Relaxed point defects in Bi3SbTe6 (R3m)

Each is one defect in a periodic cell, named by the atoms that it adds and removes. Nearby atoms may have rearranged, and its site needn't be the most stable one. Unless it was free, the lattice is the bulk crystal's, which may come from another functional.

One Bi vacancy (Bi20Sb7Te42, charge -3), relaxed in r2SCAN+rVV10:
69
Lattice="-8.7318 -7.5619 0 2.1829 -11.3429 0 0 -2.5206 20.9051" pbc="T T T"
Bi -4.37 -7.57 -0.002
Te -6.565 -13.858 1.744
Te -2.2 -13.858 1.74
Te -0.015 -10.078 1.743
Te -6.566 -6.292 1.745
Te -2.202 -6.301 1.746
Te -0.011 -2.521 1.742
Te -4.383 -10.072 1.755
Te -6.547 -16.386 4.748
Te -4.354 -12.608 4.749
Te 0.011 -12.608 4.743
Te -4.346 -5.049 4.743
Te 0.02 -5.045 4.747
Te -6.53 -8.819 4.757
Te -2.172 -8.825 4.759
Bi -6.531 -18.915 6.491
Bi -4.356 -15.106 6.485
Bi -0.021 -7.566 6.499
Bi -2.175 -3.779 6.46
Bi -6.494 -11.43 6.569
Bi -2.12 -11.258 6.57
Bi -4.472 -7.545 6.587
Te -4.418 -17.63 8.519
Te -6.535 -13.892 8.515
Te -2.184 -13.875 8.523
Te -4.366 -10.077 8.509
Te 0.02 -10.06 8.521
Te -2.18 -6.291 8.528
Te -0.004 -2.518 8.525
Bi -2.286 -16.332 10.627
Bi -4.363 -12.708 10.617
Bi 0.097 -12.552 10.621
Bi -6.641 -8.778 10.636
Bi -2.1 -8.778 10.628
Bi 0.005 -5.165 10.629
Te -6.551 -18.834 12.274
Te -4.431 -15.137 12.278
Te -6.55 -11.378 12.305
Te -2.161 -11.316 12.306
Te -4.408 -7.552 12.314
Te 0.033 -7.597 12.303
Te -2.2 -3.784 12.285
Te -4.356 -17.644 15.198
Te -6.532 -13.873 15.209
Te -2.169 -13.863 15.188
Te -4.349 -10.088 15.215
Te 0.02 -10.087 15.204
Te -2.162 -6.302 15.177
Te 0.008 -2.528 15.187
Sb -2.16 -16.396 16.849
Sb 0.005 -5.02 16.846
Sb -6.544 -16.384 16.881
Sb -4.356 -12.607 16.874
Sb -0.018 -12.618 16.855
Sb -6.555 -8.82 16.87
Sb -2.166 -8.815 16.863
Te -6.551 -18.904 18.84
Te -4.368 -15.117 18.84
Te -0.008 -15.119 18.842
Te -6.551 -11.336 18.833
Te -2.189 -11.333 18.833
Te -0.004 -7.563 18.84
Te -4.377 -7.549 18.833
Bi -4.372 -17.66 20.888
Bi -6.538 -13.872 20.895
Bi -2.182 -13.868 20.892
Bi 0.004 -10.076 20.899
Bi -2.186 -6.307 20.903
Bi -0.006 -2.528 20.899

One Sb vacancy (Bi21Sb6Te42, charge -3), relaxed in r2SCAN+rVV10:
69
Lattice="-8.7318 -7.5619 0 2.1829 -11.3429 0 0 -2.5206 20.9051" pbc="T T T"
Bi -4.376 -7.569 0.025
Te -6.549 -13.863 1.739
Te -2.201 -13.871 1.735
Te -0.021 -10.071 1.744
Te -6.574 -6.292 1.744
Te -2.202 -6.298 1.747
Te -0.011 -2.525 1.733
Te -4.382 -10.082 1.751
Te -6.534 -16.395 4.708
Te -4.354 -12.608 4.712
Te 0.022 -12.616 4.704
Te -6.535 -8.826 4.715
Te -2.166 -8.827 4.72
Te 0.015 -5.051 4.715
Te -4.352 -5.04 4.712
Bi -6.549 -18.903 6.457
Bi -4.369 -15.134 6.452
Bi -6.539 -11.345 6.453
Bi -2.177 -11.347 6.454
Bi -4.36 -7.56 6.45
Bi 0.012 -7.554 6.463
Bi -2.177 -3.779 6.452
Te -4.361 -17.638 8.519
Te -6.554 -13.862 8.518
Te -2.18 -13.872 8.53
Te -4.358 -10.086 8.517
Te 0.001 -10.093 8.516
Te -2.174 -6.308 8.528
Te 0.004 -2.524 8.529
Bi -6.553 -16.39 10.577
Bi -2.187 -16.397 10.601
Bi -4.357 -12.601 10.594
Bi -0.004 -12.605 10.59
Bi -6.546 -8.837 10.602
Bi -2.195 -8.823 10.598
Bi 0.012 -5.045 10.599
Te -6.559 -18.889 12.335
Te -4.389 -15.127 12.332
Te -2.205 -11.356 12.335
Te -6.553 -11.324 12.341
Te -4.367 -7.568 12.346
Te -0.002 -7.569 12.34
Te -2.192 -3.777 12.335
Te -4.314 -17.649 15.271
Te -6.549 -13.852 15.298
Te -2.223 -13.909 15.258
Te -4.336 -10.088 15.282
Te 0.002 -10.117 15.302
Te -2.107 -6.323 15.256
Te -0.001 -2.461 15.252
Sb -2.239 -16.432 16.875
Sb -4.464 -12.642 16.882
Sb -0.021 -12.514 16.88
Sb -2.091 -8.891 16.875
Sb -6.526 -8.713 16.854
Sb 0.093 -5.059 16.854
Te -6.568 -18.883 18.868
Te -4.377 -15.15 18.856
Te -0.005 -15.128 18.9
Te -6.545 -11.35 18.876
Te -2.178 -11.327 18.879
Te -4.377 -7.572 18.87
Te 0.043 -7.565 18.865
Bi -2.242 -13.958 20.824
Bi 2.121 -13.779 20.819
Bi -2.076 -6.32 20.806
Bi -4.347 -17.651 20.878
Bi -6.563 -13.861 20.893
Bi -0.001 -10.1 20.894

One Te vacancy (Bi21Sb7Te41, charge +2), relaxed in r2SCAN+rVV10:
69
Lattice="-8.7318 -7.5619 0 2.1829 -11.3429 0 0 -2.5206 20.9051" pbc="T T T"
Bi -4.313 -15.097 0.017
Bi -6.545 -11.346 0.006
Bi -4.421 -7.553 0.024
Bi -2.171 -3.84 0.007
Bi 0.046 -7.501 0.141
Bi -2.254 -11.341 0.156
Bi -8.699 -7.642 0.156
Te -2.181 -13.884 1.787
Te -6.534 -13.833 1.801
Te -4.426 -10.063 1.811
Te 0.001 -10.079 1.811
Te -6.543 -6.297 1.796
Te -2.205 -6.293 1.784
Te -0.019 -2.562 1.817
Te -6.532 -16.386 4.707
Te -4.348 -12.604 4.709
Te 0.014 -12.605 4.717
Te -6.542 -8.826 4.715
Te -2.167 -8.828 4.7
Te -4.35 -5.047 4.711
Te 0.011 -5.049 4.713
Bi -6.546 -18.898 6.449
Bi -4.357 -15.115 6.44
Bi -2.174 -11.335 6.446
Bi -4.364 -7.556 6.449
Bi 0.004 -7.568 6.44
Bi -6.55 -11.341 6.452
Bi -2.179 -3.78 6.454
Te -4.363 -17.651 8.497
Te -6.55 -13.863 8.493
Te -2.179 -13.864 8.495
Te -4.365 -10.08 8.502
Te -0.001 -10.082 8.501
Te -2.192 -6.306 8.498
Te 0 -2.518 8.49
Bi -4.377 -12.613 10.539
Bi -0.003 -5.044 10.535
Bi -6.554 -16.385 10.555
Bi -2.2 -16.38 10.55
Bi -0.006 -12.61 10.551
Bi -6.551 -8.84 10.559
Bi -2.176 -8.829 10.559
Te -6.563 -18.906 12.284
Te -4.407 -15.102 12.308
Te -6.567 -11.377 12.297
Te -2.199 -11.34 12.284
Te -4.384 -7.56 12.285
Te 0.008 -7.537 12.297
Te -2.197 -3.782 12.283
Te -4.361 -17.709 15.235
Te -2.167 -13.846 15.208
Te -4.29 -10.077 15.231
Te 0.042 -10.087 15.207
Te 0.019 -2.544 15.214
Te -2.214 -6.264 15.259
Sb 0.022 -12.6 16.757
Sb -2.253 -16.399 16.893
Sb -6.496 -8.889 16.873
Sb -2.138 -8.745 16.887
Sb -6.507 -16.616 16.978
Sb -4.163 -12.477 16.96
Sb -0.193 -4.938 17.029
Te -6.562 -18.839 18.769
Te 0.042 -15.121 18.79
Te -2.234 -11.405 18.767
Te -4.332 -15.128 18.912
Te -6.563 -11.311 18.885
Te -4.368 -7.566 18.855
Te -0.016 -7.575 18.889

One Te vacancy (Bi21Sb7Te41, charge -2), relaxed in r2SCAN+rVV10:
69
Lattice="-8.7318 -7.5619 0 2.1829 -11.3429 0 0 -2.5206 20.9051" pbc="T T T"
Bi 0.332 -7.741 0.015
Bi -6.533 -18.856 0.09
Te -2.199 -13.894 1.698
Te -4.362 -10.074 1.717
Te -6.544 -6.297 1.741
Te -2.173 -6.291 1.709
Te -0.021 -2.497 1.692
Te -6.492 -13.827 1.803
Te -0.014 -10.084 1.81
Te -6.536 -16.374 4.716
Te -4.333 -12.586 4.718
Te 0.011 -12.599 4.701
Te -6.54 -8.808 4.704
Te -2.178 -8.801 4.702
Te -4.348 -5.024 4.69
Te 0.018 -5.026 4.706
Bi -6.556 -18.894 6.444
Bi -4.351 -15.115 6.445
Bi -6.531 -11.325 6.448
Bi -2.165 -11.316 6.446
Bi -4.371 -7.54 6.438
Bi 0.001 -7.546 6.444
Bi -2.184 -3.765 6.445
Te -4.366 -17.628 8.512
Te -6.561 -13.841 8.504
Te -2.185 -13.843 8.513
Te -4.363 -10.059 8.512
Te 0 -10.065 8.514
Te -2.184 -6.289 8.513
Te 0.001 -2.507 8.511
Bi -6.535 -16.375 10.564
Bi -2.199 -16.384 10.578
Bi -4.387 -12.6 10.565
Bi -0.001 -12.599 10.568
Bi -6.549 -8.824 10.58
Bi -2.177 -8.809 10.576
Bi -0.01 -5.027 10.578
Te -6.562 -18.881 12.299
Te -4.383 -15.105 12.316
Te -6.569 -11.328 12.329
Te -2.213 -11.337 12.305
Te -4.378 -7.549 12.32
Te -0.002 -7.536 12.316
Te -2.212 -3.764 12.319
Te -4.373 -17.68 15.197
Te -0.081 -10.083 15.157
Te 0.015 -2.482 15.21
Te -6.498 -13.911 15.348
Te -2.211 -13.868 15.306
Te -4.373 -10.068 15.301
Te -2.165 -6.282 15.301
Sb -6.585 -8.805 16.72
Sb -6.697 -16.891 16.91
Sb -2.101 -16.252 16.923
Sb -4.348 -12.739 16.968
Sb 0.515 -12.18 17
Sb 0.098 -5.163 16.97
Sb -2.332 -8.773 17.094
Te -0.004 -15.076 18.839
Te 0.024 -7.599 18.822
Te -4.359 -15.16 18.887
Te -6.58 -11.337 18.901
Te -2.086 -11.305 18.881
Te -4.411 -7.549 18.879
Bi -4.998 -17.979 20.737
Bi -6.516 -13.802 20.849
Bi -2.194 -14.014 20.883
Bi -4.212 -10.086 20.855
Bi -2.252 -6.298 20.894

One Te vacancy (Bi21Sb7Te41, charge -4), relaxed in r2SCAN+rVV10:
69
Lattice="-8.7318 -7.5619 0 2.1829 -11.3429 0 0 -2.5206 20.9051" pbc="T T T"
Bi -2.148 -11.462 0.041
Bi -8.606 -7.519 0.018
Bi -2.236 -3.747 0.042
Bi -4.429 -7.535 0.051
Bi -6.502 -11.515 0.181
Bi 0.132 -7.536 0.203
Te -6.535 -6.176 1.641
Te -2.236 -13.901 1.686
Te 0.006 -2.513 1.727
Te -4.336 -10.092 1.76
Te 0.036 -10.115 1.768
Te -2.217 -6.307 1.765
Bi -6.383 -13.984 2.059
Te 0.361 -5.234 4.182
Te -6.479 -16.439 4.647
Te -4.282 -12.628 4.646
Te -6.526 -8.823 4.641
Te 0.053 -12.667 4.666
Te -2.148 -8.856 4.657
Te -4.282 -5.063 4.65
Bi -6.566 -11.382 6.262
Bi 0.045 -7.483 6.255
Bi -2.004 -3.91 6.275
Bi -6.551 -18.951 6.408
Bi -4.307 -15.143 6.391
Bi -2.114 -11.37 6.42
Bi -4.343 -7.579 6.4
Te -6.543 -13.876 8.429
Te -2.138 -13.892 8.44
Te -4.388 -10.114 8.414
Te 0.005 -10.035 8.427
Te -4.35 -17.651 8.452
Te -2.2 -6.308 8.482
Te -0.009 -2.532 8.484
Bi -6.538 -16.37 10.532
Bi -4.304 -12.658 10.454
Bi 0.017 -12.593 10.462
Bi -6.548 -8.853 10.505
Bi -2.216 -8.846 10.518
Bi -4.338 -5.056 10.494
Bi 0.018 -5.056 10.505
Te -6.552 -18.913 12.241
Te -6.534 -11.361 12.229
Te -2.177 -3.761 12.236
Te -4.403 -15.108 12.272
Te -2.217 -11.341 12.263
Te -0.034 -7.58 12.254
Te -4.39 -7.546 12.258
Te -4.343 -17.655 15.268
Te -6.546 -13.898 15.258
Te -2.158 -13.889 15.251
Te -4.326 -10.069 15.292
Te 0.064 -10.109 15.27
Te -2.145 -6.303 15.276
Te 0.065 -2.555 15.276
Sb -6.544 -16.395 16.918
Sb -2.17 -16.361 16.924
Sb 0.051 -5.096 16.922
Sb -4.243 -12.693 17.023
Sb 0.113 -12.509 17.008
Sb -6.51 -8.883 16.957
Sb -2.283 -8.79 17.057
Te -2.179 -11.363 18.83
Te -6.534 -18.884 18.875
Te -4.341 -15.151 18.867
Te 0.008 -15.144 18.882
Te -6.523 -11.344 18.865
Te 0.033 -7.575 18.893
Te -4.378 -7.55 18.856

One Te vacancy (Bi21Sb7Te41, charge -1, atomic moments summing to 0.5 μB), relaxed in r2SCAN+rVV10:
69
Lattice="-8.7318 -7.5619 0 2.1829 -11.3429 0 0 -2.5206 20.9051" pbc="T T T"
Bi -4.511 -15.247 0.078
Bi 0.055 -7.638 0.149
Te -0.05 -2.417 1.642
Te -2.238 -13.917 1.652
Te -4.37 -10.088 1.717
Te -2.152 -6.284 1.694
Te -6.545 -13.84 1.83
Te -0.042 -10.132 1.803
Te -6.496 -6.35 1.807
Te -6.541 -16.395 4.71
Te -4.351 -12.6 4.717
Te -0.006 -12.621 4.717
Te -6.546 -8.836 4.717
Te -2.181 -8.823 4.705
Te -4.349 -5.043 4.712
Te 0.008 -5.024 4.701
Bi -0.005 -7.554 6.435
Bi -6.557 -18.9 6.453
Bi -4.369 -15.117 6.454
Bi -6.547 -11.338 6.457
Bi -2.184 -11.333 6.454
Bi -4.369 -7.563 6.45
Bi -2.183 -3.781 6.459
Te -4.374 -17.647 8.509
Te -6.569 -13.864 8.512
Te -2.198 -13.864 8.514
Te -4.378 -10.081 8.519
Te -0.015 -10.08 8.509
Te -2.192 -6.312 8.519
Te -0.008 -2.52 8.52
Bi -6.55 -16.385 10.561
Bi -2.203 -16.387 10.58
Bi -4.393 -12.619 10.562
Bi -0.017 -12.601 10.569
Bi -6.554 -8.835 10.576
Bi -2.183 -8.824 10.573
Bi -0.022 -5.034 10.573
Te -6.574 -18.901 12.292
Te -4.4 -15.124 12.314
Te -2.231 -11.354 12.311
Te -6.577 -11.347 12.323
Te -4.382 -7.56 12.316
Te -0.017 -7.55 12.31
Te -2.218 -3.771 12.32
Te -4.358 -17.693 15.195
Te -0.051 -10.097 15.154
Te 0.018 -2.489 15.218
Te -2.227 -13.874 15.302
Te -4.368 -10.089 15.308
Te -2.165 -6.3 15.286
Te -6.507 -13.94 15.355
Sb -6.599 -8.812 16.787
Sb -6.633 -16.795 16.852
Sb -2.156 -16.246 16.934
Sb -4.327 -12.701 16.938
Sb 0.059 -5.14 16.932
Sb 0.613 -12.164 17.035
Sb -2.269 -8.773 17.006
Te 0.007 -15.065 18.831
Te -4.394 -7.567 18.849
Te 0.022 -7.592 18.834
Te -4.381 -15.187 18.884
Te -6.582 -11.336 18.912
Te -2.102 -11.335 18.88
Bi -2.157 -6.244 20.738
Bi -2.196 -13.911 20.834
Bi -4.277 -10.117 20.81
Bi -6.473 -21.223 20.881
Bi -6.542 -13.82 20.894

One Te vacancy (Bi21Sb7Te41, charge -3, atomic moments summing to 0.7 μB), loosely relaxed in r2SCAN+rVV10:
69
Lattice="-8.7318 -7.5619 0 2.1829 -11.3429 0 0 -2.5206 20.9051" pbc="T T T"
Bi -2.169 -11.45 0.043
Bi -8.634 -7.517 0.023
Bi -4.45 -7.512 0.049
Bi -2.255 -3.739 0.026
Bi -6.521 -11.479 0.16
Bi 0.098 -7.536 0.169
Te -2.256 -13.891 1.687
Te -6.563 -6.175 1.663
Te -0.003 -2.519 1.725
Te -4.342 -10.081 1.754
Te 0.016 -10.105 1.765
Te -2.224 -6.298 1.754
Bi -6.497 -13.917 2.113
Te 0.234 -5.167 4.364
Te -6.48 -16.453 4.631
Te -4.27 -12.631 4.629
Te 0.045 -12.641 4.624
Te -2.136 -8.852 4.642
Te -6.505 -8.841 4.615
Te -4.317 -5.066 4.623
Bi -6.488 -11.367 6.295
Bi 0.071 -7.574 6.304
Bi -2.107 -3.835 6.294
Bi -6.526 -18.979 6.382
Bi -4.322 -15.15 6.383
Bi -2.11 -11.356 6.399
Bi -4.334 -7.58 6.377
Te -4.334 -17.663 8.439
Te -6.515 -13.891 8.434
Te -2.116 -13.903 8.409
Te -4.343 -10.114 8.418
Te 0.039 -10.076 8.427
Te -2.153 -6.318 8.436
Te 0.033 -2.563 8.443
Bi -6.512 -16.39 10.52
Bi -4.317 -12.648 10.484
Bi 0.042 -12.623 10.485
Bi -6.532 -8.853 10.502
Bi -2.168 -8.844 10.504
Bi -4.33 -5.08 10.486
Bi 0.029 -5.069 10.509
Te -6.527 -18.929 12.249
Te -6.518 -11.368 12.241
Te -2.17 -11.358 12.249
Te -4.357 -7.57 12.25
Te -2.167 -3.791 12.246
Te -4.349 -15.137 12.26
Te 0.007 -7.587 12.26
Te -4.347 -17.653 15.262
Te -6.54 -13.896 15.261
Te -2.166 -13.875 15.271
Te -4.327 -10.073 15.29
Te 0.06 -10.102 15.277
Te -2.152 -6.297 15.272
Te 0.054 -2.551 15.279
Sb -6.548 -16.393 16.917
Sb -2.174 -16.356 16.912
Sb -6.508 -8.883 16.942
Sb 0.033 -5.082 16.924
Sb -4.265 -12.709 17.036
Sb 0.113 -12.49 17.026
Sb -2.29 -8.789 17.059
Te -2.19 -11.352 18.841
Te -6.528 -18.873 18.884
Te -4.348 -15.155 18.871
Te 0 -15.137 18.875
Te -6.541 -11.333 18.866
Te 0.021 -7.567 18.897
Te -4.388 -7.545 18.854

One interstitial Bi atom (Bi22Sb7Te42, charge +1), relaxed in r2SCAN+rVV10:
71
Lattice="-8.7318 -7.5619 0 2.1829 -11.3429 0 0 -2.5206 20.9051" pbc="T T T"
Bi -4.428 -15.124 0.19
Bi -6.643 -11.353 0.245
Bi -2.274 -11.362 0.182
Bi 2.071 -11.359 0.223
Bi -4.407 -7.583 0.223
Bi -0.057 -7.546 0.174
Bi -2.257 -3.78 0.195
Te -6.629 -13.862 1.945
Te -2.285 -13.842 1.924
Te -0.084 -10.068 1.912
Te -6.613 -6.308 1.907
Te -2.251 -6.303 1.926
Te -4.432 -10.069 1.953
Te -0.135 -2.499 1.966
Te -6.487 -16.374 4.698
Te -4.33 -12.583 4.725
Te 0.023 -12.582 4.711
Te -6.498 -8.812 4.715
Te -2.131 -8.796 4.708
Te -4.305 -5.03 4.712
Te 0.04 -4.999 4.723
Bi -6.505 -18.893 6.411
Bi -2.158 -11.303 6.437
Bi 0.059 -7.526 6.414
Bi -2.17 -3.755 6.442
Bi -4.322 -15.099 6.456
Bi -6.499 -11.312 6.464
Bi -4.318 -7.535 6.456
Te -4.3 -17.655 8.461
Te -6.479 -13.854 8.471
Te -2.164 -13.829 8.491
Te -4.333 -10.064 8.513
Te 0.038 -10.05 8.482
Te -2.124 -6.281 8.482
Te 0.05 -2.491 8.508
Bi -4.313 -5.021 10.433
Bi -6.459 -16.386 10.492
Bi 0.039 -12.525 10.509
Bi -6.579 -8.846 10.53
Bi -2.088 -8.839 10.495
Bi 0.115 -5.057 10.497
Bi -4.318 -12.572 10.57
Te -4.326 -7.555 12.234
Te 0.127 -7.595 12.19
Te -2.091 -3.741 12.175
Te -6.545 -18.878 12.274
Te -4.322 -15.116 12.261
Te -6.532 -11.322 12.299
Te -2.148 -11.306 12.287
Sb -3.845 -5.315 14.388
Te -1.481 -6.67 15.103
Te -2.219 -13.733 15.423
Te -4.42 -10.081 15.416
Te -0.042 -2.541 15.407
Te -4.681 -17.658 15.484
Te -6.532 -13.845 15.473
Te -0.065 -10.151 15.454
Sb -4.473 -12.55 17.146
Sb -0.033 -12.633 17.131
Sb -2.239 -8.909 17.075
Sb -6.653 -8.85 17.099
Sb 0.037 -5.009 17.097
Sb -6.745 -16.38 17.178
Bi -2.458 -16.408 17.229
Te -6.609 -18.904 19.044
Te -0.079 -15.15 19.031
Te -6.591 -11.328 19.021
Te -2.218 -11.321 19.044
Te -4.442 -7.598 19.047
Te -4.577 -15.039 19.149
Te -0.123 -7.522 19.085

One interstitial Bi atom (Bi22Sb7Te42, charge +3), relaxed in r2SCAN+rVV10:
71
Lattice="-8.7318 -7.5619 0 2.1829 -11.3429 0 0 -2.5206 20.9051" pbc="T T T"
Te -2.214 -6.356 1.546
Te -2.264 -13.804 1.566
Te 0.054 -2.499 1.552
Te -6.538 -13.884 1.701
Te -4.396 -10.088 1.68
Te -0.016 -10.043 1.701
Te -6.605 -6.311 1.71
Bi -2.189 -3.769 3.205
Te -6.525 -16.38 4.791
Te -4.387 -12.585 4.776
Te -2.169 -8.853 4.767
Te -6.5 -8.81 4.762
Te 0.024 -12.552 4.93
Te -4.416 -5.052 4.926
Te 0.055 -5.086 4.915
Bi -6.496 -11.266 6.549
Bi -6.414 -18.851 6.563
Bi -4.46 -15.028 6.583
Bi -2.27 -11.326 6.556
Bi -0.02 -7.685 6.565
Bi -4.323 -7.637 6.55
Bi -2.184 -3.774 6.864
Te -4.338 -17.637 8.585
Te -6.574 -13.837 8.589
Te -2.215 -13.844 8.632
Te -4.366 -10.072 8.583
Te -0.007 -10.112 8.592
Te -2.176 -6.333 8.628
Te 0.027 -2.5 8.63
Bi -6.546 -16.392 10.602
Bi -2.173 -16.396 10.675
Bi -4.419 -12.619 10.712
Bi 0.001 -12.618 10.677
Bi -2.151 -8.861 10.703
Bi -6.542 -8.789 10.715
Bi -0.015 -5.035 10.675
Te -6.557 -18.882 12.383
Te -4.387 -15.136 12.38
Te -2.197 -11.363 12.4
Te -6.589 -11.326 12.418
Te -4.356 -7.555 12.414
Te 0.01 -7.569 12.372
Te -2.208 -3.779 12.4
Te -4.329 -17.669 15.137
Te -0.014 -2.525 15.147
Te -6.531 -13.86 15.177
Te -2.192 -13.858 15.187
Te -4.369 -10.113 15.176
Te 0.011 -10.069 15.154
Te -2.15 -6.308 15.151
Sb -6.492 -16.371 16.76
Sb -2.166 -16.398 16.806
Sb -0.047 -12.573 16.78
Sb -6.558 -8.873 16.764
Sb -2.185 -8.814 16.802
Sb -0.013 -5.036 16.803
Sb -4.371 -12.605 16.887
Te -0.019 -15.092 18.745
Te -4.404 -7.578 18.743
Te 0.021 -7.578 18.739
Te -6.562 -18.902 18.795
Te -4.348 -15.15 18.783
Te -6.583 -11.35 18.792
Te -2.191 -11.306 18.78
Bi -2.185 -6.318 20.484
Bi -4.428 -17.729 20.814
Bi -6.454 -13.97 20.789
Bi 2.138 -13.784 20.812
Bi -2.16 -13.737 20.805
Bi -4.51 -10.141 20.809
Bi 0.088 -10.099 20.812

One interstitial Bi atom (Bi22Sb7Te42, charge +5), loosely relaxed in r2SCAN+rVV10:
71
Lattice="-8.7318 -7.5619 0 2.1829 -11.3429 0 0 -2.5206 20.9051" pbc="T T T"
Bi -2.153 -11.363 0.077
Bi -2.184 -3.7 0.141
Bi -4.321 -15.137 0.162
Bi 2.16 -11.309 0.162
Bi 0.04 -7.584 0.218
Bi -6.527 -11.34 0.276
Bi -4.287 -7.526 0.336
Te -6.546 -13.887 1.897
Te -2.194 -13.811 1.871
Te -4.314 -10.103 1.913
Te -0.016 -10.082 1.882
Te -6.536 -6.299 1.906
Te -2.143 -6.228 1.926
Te -0.002 -2.482 1.882
Te -6.548 -16.399 4.649
Te -0.024 -12.622 4.646
Te -4.353 -5.047 4.64
Te -4.384 -12.608 4.677
Te -6.528 -8.844 4.659
Te -2.181 -8.811 4.677
Te 0.016 -5.026 4.671
Bi -6.578 -18.951 6.312
Bi -4.352 -15.149 6.34
Bi -6.55 -11.33 6.423
Bi -2.216 -11.338 6.39
Bi -4.368 -7.568 6.405
Bi -0.005 -7.517 6.366
Bi -2.204 -3.798 6.395
Te -4.435 -17.669 8.43
Te -6.53 -13.869 8.44
Te -2.203 -13.866 8.446
Te -4.384 -10.075 8.442
Te -0.019 -10.069 8.447
Te -2.195 -6.3 8.427
Te -0.05 -2.54 8.432
Bi -2.38 -16.459 10.358
Bi -0.05 -12.441 10.413
Bi 0.083 -5.135 10.421
Bi -6.577 -16.347 10.519
Bi -4.372 -12.595 10.522
Bi -6.659 -8.913 10.46
Bi -2.193 -8.824 10.491
Te -2.227 -3.806 12.014
Te -6.572 -18.872 12.227
Te -4.4 -15.119 12.25
Te -4.483 -7.612 12.181
Te -6.592 -11.36 12.254
Te -2.204 -11.319 12.254
Te -0.024 -7.568 12.265
Bi -1.729 -4.168 14.847
Te -2.902 -6.891 14.907
Te -8.568 -9.436 15.078
Te -0.013 -10.002 15.299
Te -4.382 -17.538 15.389
Te -2.054 -13.891 15.362
Te -6.483 -13.845 15.391
Te -4.36 -10.169 15.369
Sb -2.208 -8.897 16.947
Sb -6.557 -16.378 16.993
Sb 0.085 -12.398 17.039
Sb -6.474 -8.694 17.032
Sb -4.335 -12.566 17.122
Sb -2.304 -16.452 17.176
Sb 0.347 -5.162 17.3
Te -6.472 -11.349 18.934
Te -2.153 -11.33 18.913
Te -6.527 -18.857 18.987
Te -4.327 -15.183 18.95
Te 0.044 -15.065 18.962
Te -4.357 -7.573 19.007
Te 0.006 -7.475 18.96

One interstitial Bi atom (Bi22Sb7Te42, charge -1), loosely relaxed in r2SCAN+rVV10:
71
Lattice="-8.7318 -7.5619 0 2.1829 -11.3429 0 0 -2.5206 20.9051" pbc="T T T"
Bi -4.336 -7.554 0.147
Bi -6.537 -18.9 0.204
Bi -4.363 -15.1 0.15
Bi -2.158 -11.37 0.192
Bi -6.476 -11.327 0.172
Bi -0.01 -7.588 0.161
Bi -2.162 -3.737 0.219
Te -6.565 -13.865 1.89
Te -4.352 -10.1 1.928
Te -0.013 -10.059 1.939
Te -6.519 -6.284 1.898
Te -2.18 -6.298 1.91
Te 0.05 -2.5 1.928
Te -2.162 -13.865 1.952
Te -6.477 -16.433 4.596
Te -4.323 -12.667 4.608
Te 0.039 -12.63 4.611
Te -6.489 -8.871 4.624
Te -2.131 -8.862 4.618
Te -4.297 -5.086 4.623
Te 0.057 -5.058 4.606
Bi -6.518 -18.945 6.325
Bi -4.319 -15.168 6.339
Bi -2.161 -11.388 6.339
Bi -4.319 -7.606 6.346
Bi 0.058 -7.589 6.315
Bi -2.129 -3.812 6.345
Bi -6.502 -11.378 6.353
Te 0.008 -10.125 8.338
Te -2.098 -6.332 8.332
Te -4.338 -17.733 8.377
Te -6.453 -13.932 8.375
Te -2.136 -13.903 8.39
Te -4.328 -10.124 8.416
Te 0.08 -2.559 8.378
Bi -4.335 -5.161 10.323
Bi -6.532 -16.491 10.393
Bi -4.299 -12.656 10.42
Bi 0.081 -12.619 10.357
Bi -2.113 -8.845 10.415
Bi 0.113 -5.121 10.357
Bi -6.499 -8.888 10.488
Te -4.347 -15.28 12.047
Te -2.1 -3.865 11.982
Te -2.074 -11.322 12.104
Te -6.526 -18.955 12.197
Te -6.507 -11.416 12.186
Te -4.311 -7.601 12.181
Te 0.055 -7.597 12.161
Te -3.531 -13.228 14.568
Bi -1.041 -14.46 15.038
Te -4.312 -17.593 15.43
Te 0.039 -10.117 15.429
Te -6.738 -13.803 15.527
Te -8.528 -10.013 15.498
Te -4.418 -9.93 15.529
Te -2.127 -6.449 15.489
Sb -2.084 -16.418 17.045
Sb 0.131 -12.597 17.046
Sb -4.554 -12.49 17.095
Sb -6.543 -16.379 17.158
Sb -2.135 -8.895 17.195
Sb -6.464 -8.667 17.166
Sb -0.056 -5.034 17.182
Te -4.331 -15.108 19.013
Te -2.179 -11.425 19.036
Te -6.492 -18.804 19.137
Te -0.023 -15.09 19.117
Te -6.621 -11.288 19.1
Te -4.276 -7.604 19.149
Te 0.015 -7.539 19.057
